Relaxed surfaces of VCTaAu (P-3m1)

Miller indices refer to the conventional cell with roughly a = 3.0 Å, c = 13.9 Å. A slab's termination, or an adsorbate's site, needn't be the most stable one. Unless it was free, the lattice is the bulk crystal's, which may come from another functional.

A (0001) slab (2 Au, 2 C, 2 Ta and 2 V atoms), relaxed in r2SCAN:
8
Lattice="3.032 0 0 -1.516 2.6258 0 0 0 26.2998" pbc="T T F"
Au 1.516 0.875 7.455
Ta 0 1.751 9.693
C 0 0 10.975
V 1.516 0.875 12.012
V 0 1.751 14.288
C 0 0 15.325
Ta 1.516 0.875 16.607
Au 0 1.751 18.845
